Relaxed point defects in ZrMgCu2O4 (Pbcm)

Each is one defect in a periodic cell, named by the atoms that it adds and removes. Nearby atoms may have rearranged, and its site needn't be the most stable one. Unless it was free, the lattice is the bulk crystal's, which may come from another functional.

O in place of one Zr atom (Cu32Mg16O65Zr15, charge -1, atomic moments summing to 1.1 μB), loosely relaxed in r2SCAN:
128
Lattice="-12.767 0 0 -6.3835 -11.0567 0 -6.3835 0 11.401" pbc="T T T"
O -17.612 -9.671 0.026
Zr -11.826 -9.678 0.002
Mg -8.742 -9.674 0.003
Mg -10.307 -6.888 0.026
Mg -8.782 -4.184 0.02
Zr -7.187 -7.063 0.052
Mg -16.756 -6.94 0.13
Zr -13.646 -6.883 0.063
Zr -5.483 -4.196 0.055
O -16.714 -10.512 0.909
O -13.531 -10.604 1.008
O -10.366 -10.634 1.018
O -10.403 -5.069 1.049
O -7.189 -4.984 1.023
O -11.939 -2.299 1.013
O -8.802 -2.266 0.991
O -5.595 -2.281 1.008
O -2.363 -2.323 0.976
O -7.352 -10.674 1.099
O -15.139 -7.883 1.06
O -11.965 -7.836 1.054
O -8.809 -7.848 1.093
O -13.52 -5.058 1.055
O -3.909 -5.031 1.053
O -5.591 -7.408 1.207
Cu -13.533 -10.588 2.829
Cu -10.301 -10.614 2.835
Cu -16.888 -10.347 2.759
Cu -7.146 -5.019 2.846
Cu -15.12 -2.321 2.793
Cu -12 -2.344 2.825
Cu -8.783 -2.326 2.813
Cu -5.629 -2.325 2.833
Cu -20.044 -10.599 2.88
Cu -15.179 -7.879 2.881
Cu -8.838 -7.884 2.907
Cu -11.942 -7.785 2.882
Cu -16.75 -5.078 2.872
Cu -10.401 -5.118 2.869
Cu -13.497 -5.047 2.883
Cu -18.342 -7.648 2.956
O -16.816 -10.546 4.598
O -15.19 -2.351 4.629
O -8.78 -2.322 4.643
O -13.577 -10.595 4.654
O -10.317 -10.621 4.662
O -19.931 -10.538 4.711
O -8.838 -7.876 4.744
O -15.153 -7.818 4.705
O -11.975 -7.784 4.716
O -16.748 -5.105 4.699
O -13.555 -5.085 4.717
O -10.361 -5.109 4.701
O -7.184 -5.066 4.686
O -11.974 -2.308 4.652
O -5.621 -2.31 4.665
O -18.36 -7.824 4.77
Mg -15.196 -9.668 5.642
Zr -11.869 -9.68 5.601
Zr -13.679 -1.378 5.596
Mg -10.362 -1.375 5.62
Mg -16.737 -6.907 5.738
Zr -7.301 -6.912 5.696
Zr -18.257 -4.149 5.694
Mg -15.182 -4.149 5.702
Zr -11.865 -4.148 5.705
Mg -8.806 -4.147 5.701
Mg -16.738 -1.391 5.67
Zr -7.301 -1.388 5.719
Mg -21.579 -9.686 5.771
Zr -18.253 -9.674 5.798
Zr -13.678 -6.918 5.805
Mg -10.361 -6.922 5.789
O -5.593 -0.471 6.637
O -13.545 -8.813 6.697
O -16.704 -8.731 6.747
O -18.387 -5.983 6.74
O -16.752 -3.197 6.705
O -13.557 -3.21 6.689
O -10.361 -3.187 6.705
O -7.183 -3.235 6.719
O -15.155 -0.483 6.701
O -11.976 -0.511 6.688
O -8.84 -0.422 6.671
O -19.957 -8.76 6.756
O -10.438 -8.811 6.813
O -11.974 -5.99 6.753
O -8.781 -5.969 6.762
O -15.189 -5.946 6.778
Cu -13.635 -8.748 8.53
Cu -16.734 -3.215 8.532
Cu -13.512 -3.245 8.524
Cu -10.388 -3.177 8.537
Cu -5.564 -0.623 8.454
Cu -11.941 -0.497 8.524
Cu -15.182 -0.43 8.524
Cu -8.836 -0.419 8.506
Cu -19.886 -8.762 8.579
Cu -16.71 -8.734 8.573
Cu -18.4 -5.988 8.572
Cu -15.127 -5.967 8.615
Cu -12.008 -5.964 8.58
Cu -8.769 -5.955 8.593
Cu -7.165 -3.28 8.559
Cu -10.55 -9.032 8.652
O -18.356 -0.871 10.204
O -13.728 -8.675 10.31
O -15.131 -0.414 10.342
O -8.807 -0.444 10.319
O -19.912 -8.743 10.4
O -16.749 -8.715 10.392
O -21.564 -6.027 10.414
O -18.363 -6.017 10.398
O -15.13 -5.969 10.432
O -11.939 -5.998 10.39
O -19.958 -3.305 10.383
O -16.674 -3.262 10.351
O -13.521 -3.231 10.352
O -10.397 -3.224 10.357
O -11.964 -0.459 10.352
O -23.113 -8.855 10.501
Zr -18.253 -4.1 11.344
Mg -16.753 -1.355 11.273
Mg -21.446 -9.676 11.399
Mg -8.781 -4.11 11.39
Zr -13.643 -1.409 11.354
Mg -10.307 -1.405 11.384
Zr -7.184 -1.227 11.362

O in place of one Zr atom (Cu32Mg16O65Zr15, charge -3, atomic moments summing to 1 μB), loosely relaxed in r2SCAN:
128
Lattice="-12.767 0 0 -6.3835 -11.0567 0 -6.3835 0 11.401" pbc="T T T"
Mg -4.011 -6.913 0.004
Zr -5.579 -4.127 0.023
Mg -4.034 -1.374 0.008
Zr -0.912 -1.173 0.032
Zr -7.469 -1.345 0.225
O -16.723 -10.442 0.905
O -10.467 -10.563 0.992
O -13.559 -10.443 1.005
O -15.141 -7.761 1.043
O -11.998 -7.791 0.974
O -8.827 -7.816 1.016
O -10.43 -5.065 1.008
O -7.159 -5.124 0.987
O -13.534 -5.018 1.048
O -3.99 -5.012 1.003
O -2.454 -2.298 1.006
O -12.015 -2.222 1.012
O -7.49 -10.607 1.131
O -5.572 -7.579 1.076
O -5.628 -2.244 1.053
O -8.476 -2.734 1.226
O -9.545 -0.606 1.36
Cu -10.326 -10.612 2.8
Cu -13.604 -10.482 2.828
Cu -12.05 -7.757 2.799
Cu -8.794 -7.838 2.821
Cu -16.794 -5.064 2.823
Cu -10.376 -5.064 2.825
Cu -7.165 -5.074 2.813
Cu -15.188 -2.294 2.821
Cu -11.967 -2.24 2.831
Cu -20.153 -10.601 2.908
Cu -15.099 -7.777 2.858
Cu -18.385 -7.645 2.857
Cu -13.545 -5.074 2.871
Cu -5.634 -2.306 2.876
Cu -8.698 -2.537 2.992
Cu -9.993 -0.15 3.05
O -10.304 -10.652 4.623
O -8.834 -7.873 4.647
O -12.026 -7.75 4.635
O -19.916 -10.558 4.723
O -16.807 -10.612 4.718
O -13.612 -10.632 4.652
O -18.349 -7.855 4.684
O -15.135 -7.815 4.687
O -16.764 -5.077 4.662
O -13.582 -5.079 4.707
O -10.333 -5.083 4.659
O -7.181 -5.01 4.662
O -15.187 -2.341 4.661
O -11.973 -2.27 4.668
O -5.641 -2.294 4.713
O -8.784 -2.321 4.797
Zr -11.872 -9.663 5.464
Zr -7.288 -6.904 5.548
Zr -11.88 -4.15 5.611
Mg -15.196 -9.664 5.657
Mg -8.814 -9.673 5.705
Mg -16.74 -6.901 5.661
Mg -10.358 -6.909 5.678
Zr -18.247 -4.146 5.709
Mg -15.193 -4.143 5.696
Mg -16.742 -1.38 5.68
Zr -13.689 -1.377 5.659
Zr -18.26 -9.673 5.797
Zr -13.683 -6.914 5.84
Mg -8.807 -4.157 5.762
Mg -10.373 -1.389 5.771
Zr -7.286 -1.372 5.851
O -13.515 -8.826 6.643
O -10.439 -8.757 6.633
O -5.565 -0.401 6.62
O -19.974 -8.722 6.686
O -16.712 -8.695 6.702
O -18.4 -6.011 6.68
O -11.953 -5.985 6.688
O -8.763 -6.015 6.698
O -15.224 -5.936 6.733
O -16.752 -3.191 6.731
O -13.542 -3.223 6.695
O -10.417 -3.236 6.73
O -15.18 -0.445 6.694
O -8.834 -0.395 6.733
O -7.166 -3.264 6.761
O -12.013 -0.496 6.751
Cu -10.255 -8.567 8.446
Cu -5.734 -0.567 8.423
Cu -13.696 -8.753 8.466
Cu -20.015 -8.666 8.514
Cu -16.705 -8.656 8.526
Cu -18.398 -5.977 8.52
Cu -11.984 -5.983 8.519
Cu -8.801 -6.011 8.54
Cu -13.542 -3.121 8.548
Cu -15.114 -0.483 8.517
Cu -15.156 -5.999 8.568
Cu -10.455 -3.178 8.557
Cu -7.158 -3.186 8.596
Cu -16.727 -3.149 8.571
Cu -12.114 -0.58 8.589
Cu -8.818 -0.431 8.557
O -13.826 -8.716 10.239
O -22.87 -8.462 10.177
O -18.567 -0.679 10.186
O -19.949 -8.68 10.334
O -16.801 -8.672 10.336
O -18.376 -5.92 10.346
O -11.999 -5.929 10.328
O -15.176 -0.451 10.326
O -15.151 -5.971 10.377
O -21.539 -5.875 10.362
O -19.985 -3.23 10.414
O -10.444 -3.176 10.366
O -16.707 -3.13 10.406
O -13.584 -3.137 10.378
O -12.108 -0.491 10.412
O -8.913 -0.431 10.362
Mg -16.951 -1.165 11.128
Zr -18.297 -9.666 11.289
Mg -21.65 -9.548 11.27
Mg -15.224 -9.636 11.379
Zr -13.546 -7.114 11.367
Mg -16.718 -6.869 11.377
Zr -20.062 -6.835 11.394
Mg -15.158 -4.232 11.374
Mg -8.839 -4.061 11.383
Zr -18.281 -4.04 11.371

Cu in place of one O atom (Cu33Mg16O63Zr16, charge +1), loosely relaxed in r2SCAN:
128
Lattice="-12.767 0 0 -6.3835 -11.0567 0 -6.3835 0 11.401" pbc="T T T"
Mg -8.804 -9.673 0.004
Mg -10.378 -6.914 0.003
Mg -8.805 -4.123 0.002
Zr -7.29 -1.384 0.008
Zr -13.625 -6.902 0.121
Zr -7.349 -6.868 0.114
Zr -0.924 -1.409 0.06
O -3.948 -5.109 0.941
O -16.727 -10.63 0.982
O -13.543 -10.58 1.003
O -10.388 -10.611 0.993
O -7.163 -10.592 0.999
O -11.967 -7.852 1.037
O -8.869 -7.869 1.045
O -10.393 -5.07 0.998
O -13.53 -5.026 1.036
O -7.172 -5.001 1.029
O -11.969 -2.309 0.993
O -8.792 -2.321 1.019
O -5.59 -2.29 1.004
O -2.443 -2.338 1.015
O -15.225 -7.857 1.078
Cu -17.078 -8.044 1.878
Cu -16.761 -10.562 2.812
Cu -13.541 -10.58 2.841
Cu -10.385 -10.644 2.821
Cu -19.914 -10.491 2.836
Cu -6.328 -7.809 2.777
Cu -16.746 -5.215 2.779
Cu -10.401 -5.089 2.823
Cu -15.199 -2.328 2.842
Cu -11.988 -2.306 2.825
Cu -8.791 -2.318 2.845
Cu -5.61 -2.235 2.834
Cu -8.808 -7.862 2.869
Cu -14.903 -7.792 2.923
Cu -12.06 -7.788 2.872
Cu -7.156 -5.17 2.852
Cu -13.553 -5.12 2.871
O -16.749 -10.595 4.637
O -10.366 -10.621 4.645
O -16.76 -5.124 4.614
O -10.377 -5.102 4.646
O -19.962 -10.585 4.668
O -13.577 -10.588 4.678
O -18.465 -7.823 4.68
O -15.112 -7.838 4.733
O -12.021 -7.796 4.705
O -8.797 -7.848 4.69
O -13.574 -5.101 4.705
O -7.189 -5.094 4.677
O -15.176 -2.327 4.663
O -12.006 -2.285 4.654
O -8.788 -2.312 4.668
O -5.623 -2.279 4.661
Zr -18.263 -9.657 5.64
Zr -11.876 -9.681 5.635
Zr -18.258 -4.155 5.616
Zr -11.874 -4.142 5.641
Mg -15.194 -9.674 5.71
Mg -8.819 -9.681 5.702
Mg -16.76 -6.918 5.663
Mg -10.367 -6.902 5.708
Mg -15.2 -4.155 5.673
Mg -8.816 -4.151 5.672
Zr -13.691 -1.379 5.715
Mg -10.368 -1.37 5.676
Zr -7.304 -1.386 5.74
Mg -3.984 -1.388 5.683
Zr -7.296 -6.922 5.785
Zr -13.673 -6.901 5.864
O -19.959 -8.796 6.745
O -16.771 -8.727 6.702
O -10.396 -8.744 6.716
O -18.37 -5.976 6.715
O -8.831 -5.942 6.721
O -7.172 -3.256 6.696
O -16.776 -3.225 6.686
O -13.557 -3.242 6.702
O -10.389 -3.202 6.694
O -11.995 -0.465 6.687
O -5.603 -0.464 6.703
O -15.202 -0.444 6.714
O -8.817 -0.435 6.726
O -13.532 -8.79 6.778
O -11.971 -5.969 6.758
O -15.23 -5.945 6.758
Cu -16.775 -8.715 8.526
Cu -10.444 -8.744 8.542
Cu -18.405 -6.011 8.549
Cu -8.686 -5.913 8.526
Cu -7.171 -3.273 8.529
Cu -16.749 -3.204 8.511
Cu -13.547 -3.246 8.535
Cu -10.369 -3.178 8.518
Cu -11.988 -0.483 8.516
Cu -5.586 -0.468 8.532
Cu -15.185 -0.443 8.536
Cu -19.938 -8.765 8.574
Cu -13.439 -8.706 8.615
Cu -12.071 -6.054 8.587
Cu -15.164 -5.967 8.583
Cu -8.804 -0.443 8.552
O -21.42 -5.954 10.347
O -16.719 -3.201 10.34
O -10.365 -3.212 10.345
O -23.152 -8.694 10.383
O -19.962 -8.724 10.41
O -16.73 -8.719 10.352
O -12.029 -6.057 10.437
O -18.387 -6.034 10.391
O -15.172 -5.979 10.422
O -19.946 -3.22 10.366
O -13.549 -3.239 10.371
O -18.362 -0.499 10.369
O -11.991 -0.485 10.351
O -15.164 -0.444 10.361
O -8.76 -0.441 10.379
O -13.484 -8.681 10.472
Mg -10.271 -6.798 11.087
Zr -24.638 -9.759 11.331
Zr -18.246 -9.683 11.318
Zr -18.242 -4.138 11.309
Mg -21.552 -9.684 11.366
Zr -11.858 -4.118 11.394
Mg -8.781 -4.137 11.374
Mg -16.721 -1.409 11.388
Mg -10.359 -1.376 11.368

Cu in place of one O atom (Cu33Mg16O63Zr16, charge +3), loosely relaxed in r2SCAN:
128
Lattice="-12.767 0 0 -6.3835 -11.0567 0 -6.3835 0 11.401" pbc="T T T"
Mg -10.297 -6.895 0
Mg -15.154 -4.148 0.019
Zr -11.863 -9.682 0.088
Zr -7.293 -6.869 0.11
Zr -11.797 -4.055 0.149
Zr -7.268 -1.398 0.087
O -10.345 -10.615 1.033
O -7.088 -10.565 0.992
O -16.687 -10.467 1.043
O -13.622 -10.546 1.012
O -8.802 -7.873 1.042
O -5.509 -7.806 1.031
O -12.106 -7.745 0.986
O -13.512 -5.142 0.961
O -10.305 -5.111 1.04
O -3.986 -5.11 0.966
O -7.126 -5.007 1.034
O -8.814 -2.323 1.047
O -5.567 -2.303 1.006
O -2.36 -2.315 1.018
O -11.94 -2.201 1.039
Cu -16.513 -8.631 2.138
Cu -19.926 -10.62 2.832
Cu -13.627 -10.624 2.847
Cu -12.19 -7.725 2.823
Cu -16.687 -5.24 2.777
Cu -13.502 -5.114 2.8
Cu -15.155 -2.291 2.842
Cu -5.609 -2.23 2.838
Cu -16.672 -10.874 2.87
Cu -10.346 -10.678 2.851
Cu -8.704 -7.855 2.867
Cu -18.572 -7.659 2.871
Cu -10.362 -5.101 2.859
Cu -7.18 -5.125 2.859
Cu -8.819 -2.298 2.877
Cu -11.942 -2.222 2.868
Cu -14.954 -7.051 3.043
O -16.757 -5.131 4.6
O -13.568 -5.121 4.637
O -16.771 -10.681 4.683
O -19.936 -10.62 4.668
O -13.581 -10.624 4.676
O -10.363 -10.641 4.662
O -18.412 -7.852 4.685
O -15.173 -7.874 4.687
O -8.796 -7.875 4.684
O -12.05 -7.834 4.651
O -10.362 -5.12 4.672
O -7.196 -5.092 4.683
O -15.179 -2.346 4.661
O -11.99 -2.301 4.686
O -8.793 -2.341 4.698
O -5.624 -2.303 4.662
Zr -11.878 -9.699 5.638
Zr -18.256 -4.157 5.646
Zr -18.261 -9.715 5.714
Mg -15.201 -9.71 5.688
Mg -8.815 -9.701 5.698
Mg -16.757 -6.941 5.695
Mg -10.372 -6.937 5.686
Zr -7.311 -6.934 5.74
Mg -15.196 -4.17 5.666
Zr -11.874 -4.159 5.654
Mg -8.809 -4.171 5.719
Mg -16.753 -1.406 5.687
Zr -13.693 -1.406 5.72
Mg -10.365 -1.413 5.746
Zr -13.679 -6.94 5.834
Zr -7.302 -1.408 5.757
O -19.954 -8.799 6.738
O -16.765 -8.756 6.73
O -13.562 -8.813 6.731
O -10.411 -8.753 6.728
O -18.362 -6.014 6.676
O -15.216 -5.962 6.731
O -11.985 -6.014 6.701
O -13.563 -3.283 6.699
O -7.154 -3.275 6.734
O -16.77 -3.247 6.704
O -10.392 -3.249 6.726
O -15.202 -0.462 6.708
O -12.013 -0.494 6.75
O -8.808 -0.457 6.748
O -5.603 -0.478 6.704
O -8.815 -5.995 6.751
Cu -18.252 -5.952 8.486
Cu -12.062 -5.988 8.519
Cu -13.552 -3.252 8.535
Cu -16.747 -3.221 8.536
Cu -10.373 -3.21 8.546
Cu -15.182 -0.528 8.52
Cu -5.562 -0.501 8.529
Cu -20.01 -8.759 8.566
Cu -13.554 -8.755 8.56
Cu -16.774 -8.716 8.563
Cu -10.316 -8.684 8.557
Cu -15.163 -5.964 8.56
Cu -8.793 -6.047 8.568
Cu -7.1 -3.239 8.571
Cu -12.032 -0.48 8.584
Cu -8.778 -0.422 8.566
O -12.057 -5.976 10.345
O -18.193 -5.884 10.308
O -15.154 -0.551 10.344
O -23.027 -8.668 10.42
O -20.012 -8.745 10.417
O -16.818 -8.706 10.401
O -13.537 -8.709 10.397
O -21.565 -6.025 10.412
O -15.111 -5.982 10.395
O -19.866 -3.252 10.414
O -16.755 -3.228 10.377
O -13.55 -3.205 10.379
O -10.302 -3.187 10.372
O -18.3 -0.468 10.366
O -12.009 -0.428 10.422
O -8.777 -0.396 10.391
Zr -19.794 -6.787 11.018
Mg -21.539 -9.827 11.168
Mg -10.464 -6.804 11.196
Zr -11.902 -9.672 11.256
Zr -11.858 -4.104 11.301
Mg -15.183 -9.654 11.398
Mg -15.161 -4.137 11.369
Mg -16.706 -1.393 11.362
Mg -10.335 -1.368 11.393
Zr -7.288 -1.376 11.358

Cu in place of one O atom (Cu33Mg16O63Zr16, charge -1), loosely relaxed in r2SCAN:
128
Lattice="-12.767 0 0 -6.3835 -11.0567 0 -6.3835 0 11.401" pbc="T T T"
Mg -8.817 -9.684 0.003
Mg -10.354 -6.921 0.007
Zr -7.321 -6.906 0.002
Zr -7.288 -1.398 0.047
Zr -0.919 -1.405 0.095
Zr -13.616 -6.877 0.381
O -16.837 -10.626 0.991
O -13.555 -10.607 0.996
O -10.4 -10.623 1.003
O -7.157 -10.548 0.995
O -11.86 -7.893 1.018
O -8.78 -7.859 1.041
O -5.654 -7.872 0.991
O -10.38 -5.068 1.013
O -7.175 -5.07 1.023
O -4.026 -5.083 0.999
O -13.525 -4.867 0.996
O -11.965 -2.292 1.01
O -8.819 -2.325 1.03
O -5.598 -2.306 1.002
O -2.459 -2.33 1.029
Cu -16.431 -8.664 1.873
Cu -16.798 -10.86 2.845
Cu -10.351 -10.69 2.834
Cu -19.957 -10.565 2.83
Cu -13.58 -10.569 2.833
Cu -14.784 -7.511 2.793
Cu -13.6 -5.448 2.849
Cu -16.672 -5.237 2.826
Cu -10.342 -5.085 2.848
Cu -11.919 -2.218 2.848
Cu -5.572 -2.226 2.832
Cu -8.683 -7.817 2.878
Cu -18.515 -7.73 2.862
Cu -12.386 -7.558 2.851
Cu -7.202 -5.165 2.866
Cu -15.218 -2.276 2.854
Cu -8.849 -2.307 2.857
O -16.747 -10.664 4.667
O -19.944 -10.559 4.664
O -13.531 -10.59 4.666
O -10.359 -10.613 4.662
O -15.251 -7.899 4.69
O -11.846 -7.872 4.675
O -18.41 -7.799 4.707
O -8.718 -7.821 4.713
O -16.725 -5.12 4.656
O -10.341 -5.073 4.683
O -7.176 -5.102 4.708
O -13.526 -4.873 4.692
O -15.185 -2.316 4.674
O -11.96 -2.278 4.682
O -8.778 -2.323 4.68
O -5.593 -2.291 4.657
Zr -13.644 -6.887 5.369
Zr -18.228 -4.161 5.623
Zr -18.233 -9.669 5.655
Mg -15.167 -9.654 5.69
Mg -8.789 -9.676 5.692
Zr -11.849 -9.641 5.724
Mg -16.685 -6.918 5.742
Mg -10.329 -6.908 5.705
Mg -15.159 -4.151 5.726
Zr -11.867 -4.165 5.738
Mg -8.791 -4.147 5.715
Mg -16.73 -1.374 5.691
Zr -13.661 -1.383 5.659
Mg -10.348 -1.381 5.725
Zr -7.279 -1.368 5.692
Zr -7.275 -6.915 5.859
O -13.534 -8.722 6.642
O -16.771 -8.762 6.73
O -10.306 -8.744 6.747
O -15.082 -5.986 6.672
O -11.988 -6.02 6.669
O -16.757 -3.22 6.7
O -13.537 -3.174 6.749
O -10.339 -3.176 6.73
O -7.14 -3.238 6.692
O -11.995 -0.453 6.706
O -5.581 -0.488 6.703
O -15.158 -0.444 6.709
O -8.767 -0.426 6.732
O -19.903 -8.788 6.798
O -18.33 -5.975 6.765
O -8.799 -5.956 6.825
Cu -16.729 -8.758 8.543
Cu -13.572 -8.684 8.471
Cu -15.07 -6 8.501
Cu -12.095 -6.026 8.498
Cu -16.75 -3.18 8.521
Cu -10.369 -3.165 8.546
Cu -7.133 -3.198 8.521
Cu -15.182 -0.463 8.529
Cu -12 -0.486 8.534
Cu -5.604 -0.516 8.524
Cu -19.986 -8.651 8.649
Cu -10.302 -8.736 8.564
Cu -18.449 -6.051 8.606
Cu -13.54 -3.237 8.57
Cu -8.774 -0.43 8.561
Cu -8.694 -6.083 8.668
O -13.591 -8.749 10.314
O -15.181 -5.978 10.348
O -12.017 -6.003 10.342
O -19.952 -3.176 10.348
O -16.73 -3.19 10.343
O -23.091 -8.716 10.397
O -16.71 -8.743 10.357
O -18.401 -6.047 10.45
O -13.578 -3.246 10.399
O -10.354 -3.216 10.366
O -18.394 -0.512 10.351
O -15.178 -0.488 10.358
O -12.009 -0.493 10.362
O -8.763 -0.455 10.391
O -20.015 -8.678 10.512
O -21.495 -6.084 10.522
Zr -11.936 -9.693 11.214
Mg -21.545 -9.76 11.289
Zr -18.258 -9.65 11.337
Mg -10.409 -6.86 11.322
Zr -18.265 -4.156 11.318
Mg -8.797 -4.158 11.392
Mg -15.205 -4.146 11.396
Zr -11.876 -4.144 11.361
Mg -16.756 -1.407 11.373
Mg -10.364 -1.376 11.372

Cu in place of one O atom (Cu33Mg16O63Zr16, charge -3), loosely relaxed in r2SCAN:
128
Lattice="-12.767 0 0 -6.3835 -11.0567 0 -6.3835 0 11.401" pbc="T T T"
Mg -8.795 -9.675 0.025
Zr -13.622 -6.914 0.038
Zr -7.314 -6.884 0.025
Mg -2.405 -4.123 0.007
Mg -3.959 -1.389 0.03
Zr -11.864 -4.12 0.133
Zr -7.281 -1.392 0.117
Zr -18.249 -9.743 0.369
O -7.177 -4.95 0.917
O -16.602 -10.714 1.034
O -7.289 -10.705 0.991
O -10.422 -10.587 1.009
O -13.5 -10.529 1.012
O -11.964 -7.855 0.984
O -8.836 -7.861 1.017
O -15.158 -7.846 0.984
O -4.006 -5.003 0.973
O -8.844 -2.346 1.025
O -5.564 -2.319 0.951
O -2.337 -2.303 1.027
O -13.568 -5.067 1.074
O -10.347 -5.102 1.075
O -12.027 -2.279 1.069
Cu -5.273 -6.332 1.825
Cu -18.513 -8.301 2.727
Cu -19.616 -10.396 2.839
Cu -17.152 -10.307 2.85
Cu -11.975 -7.957 2.825
Cu -15.26 -7.892 2.819
Cu -8.737 -7.883 2.845
Cu -7.181 -5 2.776
Cu -16.548 -4.777 2.832
Cu -15.188 -2.394 2.848
Cu -8.768 -2.388 2.834
Cu -5.556 -2.329 2.791
Cu -10.47 -10.572 2.851
Cu -13.436 -10.511 2.855
Cu -13.537 -4.953 2.919
Cu -10.435 -5.038 2.916
Cu -12.028 -2.396 2.916
O -15.179 -7.879 4.649
O -7.178 -5.058 4.629
O -8.744 -2.334 4.642
O -5.592 -2.277 4.637
O -20.081 -10.652 4.679
O -16.625 -10.702 4.668
O -13.515 -10.58 4.697
O -10.425 -10.594 4.69
O -11.994 -7.91 4.66
O -8.798 -7.848 4.677
O -18.393 -7.702 4.672
O -10.442 -5.069 4.742
O -16.691 -5.048 4.656
O -15.209 -2.322 4.669
O -13.539 -5.035 4.753
O -12.005 -2.358 4.753
Zr -18.263 -9.69 5.345
Zr -18.253 -4.153 5.622
Mg -15.207 -9.685 5.723
Mg -8.817 -9.696 5.71
Mg -16.751 -6.931 5.692
Zr -13.659 -6.906 5.651
Mg -10.361 -6.912 5.683
Zr -7.266 -6.94 5.714
Mg -8.818 -4.15 5.652
Mg -15.189 -4.132 5.742
Mg -16.742 -1.382 5.697
Zr -13.671 -1.391 5.719
Mg -10.354 -1.392 5.686
Zr -7.289 -1.382 5.683
Zr -11.876 -9.676 5.825
Zr -11.878 -4.163 6.049
O -16.824 -8.773 6.641
O -11.993 -0.424 6.647
O -19.918 -8.792 6.656
O -11.993 -6.189 6.704
O -15.18 -6.01 6.725
O -18.368 -5.948 6.728
O -8.781 -5.946 6.708
O -16.804 -3.213 6.731
O -13.677 -3.191 6.748
O -7.135 -3.237 6.694
O -10.237 -3.135 6.702
O -15.221 -0.454 6.747
O -8.747 -0.448 6.734
O -13.574 -8.76 6.789
O -10.34 -8.742 6.791
O -5.604 -0.503 6.767
Cu -19.847 -8.84 8.488
Cu -16.839 -8.789 8.47
Cu -15.171 -5.961 8.549
Cu -8.762 -5.862 8.523
Cu -10.661 -3.485 8.54
Cu -7.088 -3.322 8.532
Cu -11.992 -0.36 8.484
Cu -8.796 -0.399 8.543
Cu -13.423 -8.802 8.649
Cu -10.478 -8.843 8.633
Cu -18.367 -5.91 8.57
Cu -11.925 -5.599 8.561
Cu -13.117 -3.538 8.555
Cu -16.856 -3.215 8.56
Cu -15.208 -0.401 8.565
Cu -5.552 -0.407 8.612
O -19.945 -8.734 10.329
O -16.713 -8.71 10.31
O -21.477 -5.949 10.347
O -12.008 -0.491 10.328
O -11.963 -6.18 10.449
O -18.355 -5.965 10.415
O -15.189 -5.952 10.381
O -19.893 -3.29 10.372
O -16.803 -3.218 10.394
O -13.662 -3.11 10.364
O -10.221 -3.127 10.381
O -15.107 -0.454 10.38
O -8.851 -0.402 10.356
O -23.225 -8.796 10.483
O -13.437 -8.748 10.519
O -18.33 -0.46 10.455
Zr -11.891 -4.106 11.001
Zr -18.24 -9.698 11.241
Mg -23.008 -6.934 11.181
Zr -7.296 -1.376 11.267
Mg -21.57 -9.696 11.379
Mg -16.744 -6.908 11.397
Mg -15.195 -4.113 11.362
Mg -16.72 -1.378 11.38
